Relaxed structures from a DFT study of SiHMe3 adsorbed on α-cristobalite SiO2(101) with 4.9 single silanols per nm²

They can include metastable forms and reference structures, such as a clean host or a free molecule. Learned potentials proposed many of the starting structures, and made any amorphous part.

A slab (C3H26O64Si33), relaxed in r2SCAN+rVV10 with the first 40 atoms held:
126
Lattice="12.8567 0 0 -2.0524 12.6918 0 0 0 29" pbc="T T F"
H 7.08 2.814 5
H 3.353 5.987 5
H -0.375 9.16 5
H 8.755 12.333 5
H 1.73 0.184 5.474
H 10.859 3.357 5.474
H 7.132 6.53 5.474
H 3.405 9.703 5.474
O 5.86 1.102 6.332
O 2.133 4.275 6.332
O 11.262 7.448 6.332
O 7.535 10.621 6.332
Si 6.589 2.542 6.355
Si 2.862 5.715 6.355
Si -0.866 8.888 6.355
Si 8.264 12.061 6.355
Si 2.254 0.294 6.843
O 9.267 0.518 6.773
Si 11.383 3.467 6.843
O 5.539 3.691 6.773
Si 7.656 6.64 6.843
O 1.812 6.864 6.773
Si 3.929 9.813 6.843
O 10.941 10.037 6.773
O 0 2.816 6.898
O 9.129 5.989 6.898
O 5.402 9.162 6.898
O 1.675 12.335 6.898
Si 5.232 0.017 7.345
O 2.383 1.84 7.29
Si 1.505 3.19 7.345
O 11.512 5.013 7.29
Si 10.634 6.363 7.345
O 7.785 8.186 7.29
Si 6.907 9.536 7.345
O 4.058 11.358 7.29
O 7.806 2.577 7.414
O 4.078 5.75 7.414
O 0.351 8.923 7.414
O 9.48 12.096 7.414
Si 5.373 4.892 7.849
Si 9.105 1.721 7.854
O 10.409 2.673 7.865
O 6.681 5.841 7.866
Si 1.653 8.066 7.851
O 2.954 9.022 7.862
Si 10.78 11.238 7.855
O -0.774 12.192 7.863
O 5.263 0.656 8.824
O 1.521 3.827 8.825
O 10.661 6.968 8.841
O 6.941 10.175 8.824
O 5.129 4.321 9.339
O 8.904 1.172 9.362
O 1.475 7.497 9.351
O 10.587 10.672 9.357
O 0.07 2.158 10.24
O 5.524 8.458 10.215
O 1.736 11.674 10.209
Si 4.585 0.391 10.258
Si 0.856 3.577 10.27
O 9.209 5.316 10.291
Si 10.018 6.723 10.298
Si 6.277 9.891 10.26
O 3.573 1.596 10.604
O -0.156 4.782 10.62
O 9.004 7.941 10.617
O 5.229 11.072 10.599
Si 9.365 1.341 10.906
Si 5.636 4.493 10.865
Si 1.952 7.711 10.885
Si 11.059 10.874 10.895
O 7.103 3.842 11.015
O 10.846 0.75 11.13
O 3.426 7.102 11.129
O -0.322 10.268 11.133
O 5.783 6.048 11.28
O 2.068 9.278 11.264
O -1.69 12.438 11.286
O 5.742 0.376 11.39
Si 12.392 1.129 11.379
O 9.446 2.889 11.373
O 2.023 3.579 11.389
Si 8.615 4.278 11.383
O 11.172 6.734 11.426
Si 4.979 7.445 11.367
O 7.432 9.921 11.392
Si 1.224 10.648 11.362
Si 5.007 12.198 11.742
O 8.329 0.502 11.824
Si 3.335 2.714 11.754
O 4.606 3.712 11.838
Si -0.338 5.901 11.788
O 0.9 6.94 11.828
Si 8.758 9.066 11.756
O 10.015 10.079 11.842
O -0.283 1.83 12.839
O 8.741 5.051 12.806
O 5.217 8.157 12.817
O 1.449 11.358 12.816
H 0.618 1.864 13.186
O 2.998 1.986 13.17
H 6.787 2.321 13.237
O -0.453 5.204 13.24
H 6.124 8.115 13.153
O 8.41 8.343 13.174
H 2.346 11.291 13.171
O 4.682 11.468 13.164
H 3.318 1.084 13.288
H -0.665 4.266 13.27
H 8.802 7.475 13.325
H 4.981 10.556 13.261
H 8.625 4.562 13.635
H 9.928 1.62 13.941
C 6.576 2.162 14.296
H 6.231 1.13 14.408
H 5.75 2.822 14.57
H 9.19 0.304 14.85
C 9.505 1.349 14.91
H 8.507 3.874 15.191
Si 8.069 2.443 15.378
H 10.309 1.419 15.646
C 7.62 2.236 17.178
H 7.308 1.207 17.372
H 6.795 2.892 17.462
H 8.467 2.455 17.83

A slab (C3H26O64Si33), relaxed in r2SCAN+rVV10 with the first 40 atoms held:
126
Lattice="12.8567 0 0 -2.0524 12.6918 0 0 0 29" pbc="T T F"
H 7.08 2.814 5
H 3.353 5.987 5
H -0.375 9.16 5
H 8.755 12.333 5
H 1.73 0.184 5.474
H 10.859 3.357 5.474
H 7.132 6.53 5.474
H 3.405 9.703 5.474
O 5.86 1.102 6.332
O 2.133 4.275 6.332
O 11.262 7.448 6.332
O 7.535 10.621 6.332
Si 6.589 2.542 6.355
Si 2.862 5.715 6.355
Si -0.866 8.888 6.355
Si 8.264 12.061 6.355
Si 2.254 0.294 6.843
O 9.267 0.518 6.773
Si 11.383 3.467 6.843
O 5.539 3.691 6.773
Si 7.656 6.64 6.843
O 1.812 6.864 6.773
Si 3.929 9.813 6.843
O 10.941 10.037 6.773
O 0 2.816 6.898
O 9.129 5.989 6.898
O 5.402 9.162 6.898
O 1.675 12.335 6.898
Si 5.232 0.017 7.345
O 2.383 1.84 7.29
Si 1.505 3.19 7.345
O 11.512 5.013 7.29
Si 10.634 6.363 7.345
O 7.785 8.186 7.29
Si 6.907 9.536 7.345
O 4.058 11.358 7.29
O 7.806 2.577 7.414
O 4.078 5.75 7.414
O 0.351 8.923 7.414
O 9.48 12.096 7.414
Si 9.107 1.719 7.853
O 10.408 2.676 7.864
Si 5.378 4.893 7.852
O 6.68 5.848 7.863
Si 1.65 8.064 7.853
O 2.952 9.021 7.863
Si 10.778 11.237 7.853
O -0.775 12.192 7.864
O 5.232 0.646 8.834
O 1.523 3.837 8.819
O 10.655 7.006 8.823
O 6.935 10.182 8.82
O 1.462 7.481 9.348
O 10.572 10.66 9.347
O 8.923 1.151 9.355
O 5.193 4.328 9.355
O 0.077 2.17 10.241
O 9.198 5.344 10.24
O 5.45 8.53 10.219
Si 4.578 0.428 10.293
Si 0.848 3.595 10.259
Si 9.979 6.764 10.262
Si 6.248 9.941 10.252
O 1.728 11.712 10.301
O 3.586 1.655 10.638
O -0.178 4.799 10.586
O 8.958 7.971 10.59
O 5.234 11.153 10.576
Si 9.395 1.361 10.891
Si 5.665 4.557 10.888
Si 1.927 7.702 10.885
Si 11.05 10.864 10.882
O 10.869 0.762 11.146
O 3.401 7.098 11.144
O -0.341 10.236 11.11
O 7.131 3.942 11.152
O 2.043 9.269 11.247
O 9.498 2.925 11.276
O 5.788 6.125 11.255
O -1.677 12.43 11.253
O 5.755 0.441 11.407
Si 12.42 1.126 11.379
O 2.009 3.635 11.382
Si 8.681 4.311 11.385
O 11.137 6.788 11.393
Si 4.944 7.496 11.367
O 7.399 9.951 11.389
Si 1.194 10.635 11.398
Si -0.399 5.919 11.739
Si 8.723 9.09 11.74
Si 5.022 12.259 11.742
O 8.346 0.564 11.831
Si 3.335 2.794 11.767
O 4.609 3.791 11.845
O 0.875 6.911 11.829
O 9.991 10.089 11.831
O -0.195 1.805 12.841
O 8.917 5.005 12.843
O 5.177 8.199 12.822
O 1.335 11.25 12.891
H 0.71 1.749 13.182
O 2.959 2.145 13.205
H 9.825 4.963 13.175
O -0.75 5.191 13.154
H 6.083 8.157 13.159
O 8.37 8.36 13.154
H 4.988 10.589 13.234
H 2.223 11.384 13.243
O 4.731 11.516 13.161
H -0.355 4.328 13.321
H 8.744 7.485 13.307
H 3.57 1.517 13.622
H 6.325 3.08 13.799
H 7.545 1.81 13.927
H 4.771 0.619 14.441
C 6.836 2.414 14.496
H 7.412 3.037 15.185
Si 5.623 1.359 15.439
H 3.952 3.151 15.828
H 5.077 12.145 15.875
C 6.482 0.081 16.489
C 4.473 2.424 16.455
H 3.72 1.824 16.969
H 3.715 12.127 17.002
H 7.101 0.564 17.25
H 5.032 2.977 17.213

A slab (C3H26O64Si33), relaxed in r2SCAN+rVV10 with the first 40 atoms held:
126
Lattice="12.8567 0 0 -2.0524 12.6918 0 0 0 29" pbc="T T F"
H 7.08 2.814 5
H 3.353 5.987 5
H -0.375 9.16 5
H 8.755 12.333 5
H 1.73 0.184 5.474
H 10.859 3.357 5.474
H 7.132 6.53 5.474
H 3.405 9.703 5.474
O 5.86 1.102 6.332
O 2.133 4.275 6.332
O 11.262 7.448 6.332
O 7.535 10.621 6.332
Si 6.589 2.542 6.355
Si 2.862 5.715 6.355
Si -0.866 8.888 6.355
Si 8.264 12.061 6.355
Si 2.254 0.294 6.843
O 9.267 0.518 6.773
Si 11.383 3.467 6.843
O 5.539 3.691 6.773
Si 7.656 6.64 6.843
O 1.812 6.864 6.773
Si 3.929 9.813 6.843
O 10.941 10.037 6.773
O 0 2.816 6.898
O 9.129 5.989 6.898
O 5.402 9.162 6.898
O 1.675 12.335 6.898
Si 5.232 0.017 7.345
O 2.383 1.84 7.29
Si 1.505 3.19 7.345
O 11.512 5.013 7.29
Si 10.634 6.363 7.345
O 7.785 8.186 7.29
Si 6.907 9.536 7.345
O 4.058 11.358 7.29
O 7.806 2.577 7.414
O 4.078 5.75 7.414
O 0.351 8.923 7.414
O 9.48 12.096 7.414
Si 1.653 8.067 7.849
Si 9.103 1.718 7.853
O 10.407 2.672 7.865
Si 5.378 4.892 7.853
O 6.68 5.848 7.864
O 2.954 9.022 7.863
Si 10.779 11.237 7.853
O -0.776 12.193 7.863
O 5.26 0.666 8.82
O 1.495 3.816 8.836
O 10.659 7 8.825
O 6.935 10.184 8.82
O 8.892 1.141 9.347
O 10.587 10.648 9.345
O 5.185 4.321 9.352
O 1.481 7.499 9.352
O 9.222 5.325 10.25
O 5.499 8.506 10.232
O 1.716 11.718 10.216
Si 4.578 0.428 10.256
O 0.066 2.191 10.331
Si 0.857 3.603 10.303
Si 9.999 6.747 10.27
Si 6.268 9.932 10.26
O 3.572 1.642 10.593
O 8.971 7.95 10.602
O 5.237 11.127 10.597
O -0.138 4.829 10.65
Si 9.382 1.328 10.88
Si 5.674 4.522 10.884
Si 1.962 7.746 10.877
Si 11.064 10.865 10.879
O 10.846 0.693 11.085
O 7.148 3.912 11.11
O -0.318 10.255 11.121
O 3.426 7.128 11.155
O 2.086 9.315 11.236
O -1.676 12.43 11.241
O 9.514 2.891 11.268
O 5.79 6.087 11.268
O 5.734 0.42 11.389
Si 12.375 1.099 11.405
O 2.047 3.632 11.4
Si 8.694 4.275 11.373
O 11.156 6.778 11.398
Si 4.982 7.477 11.379
O 7.429 9.953 11.387
Si 1.219 10.673 11.356
Si 8.745 9.082 11.74
Si 5.002 12.249 11.744
O 8.326 0.551 11.832
Si 3.356 2.751 11.757
O 4.636 3.737 11.841
Si -0.349 5.97 11.782
O 0.903 6.996 11.842
O 10.021 10.07 11.832
O 8.902 4.952 12.843
O 5.235 8.163 12.838
O 1.432 11.361 12.82
O 12.473 1.678 12.911
H 6.155 8.149 13.142
H 0.481 1.942 13.242
O 3.039 2.019 13.173
O -0.581 5.276 13.226
O 8.381 8.361 13.158
H 2.323 11.287 13.189
O 4.652 11.518 13.158
H 3.297 1.095 13.262
H 9.759 4.796 13.258
H 2.813 5.601 13.268
H 8.768 7.495 13.323
H 5.021 10.64 13.305
H 2.166 8.635 13.852
H -0.076 5.609 13.981
C 3.122 5.513 14.311
H 4.195 5.719 14.351
H 2.972 4.476 14.622
C 2.453 8.477 14.893
H 3.508 8.745 14.989
H 0.719 6.405 15.277
Si 2.191 6.701 15.403
H 1.866 9.161 15.511
C 2.642 6.452 17.198
H 3.704 6.654 17.353
H 2.45 5.426 17.517
H 2.077 7.119 17.851
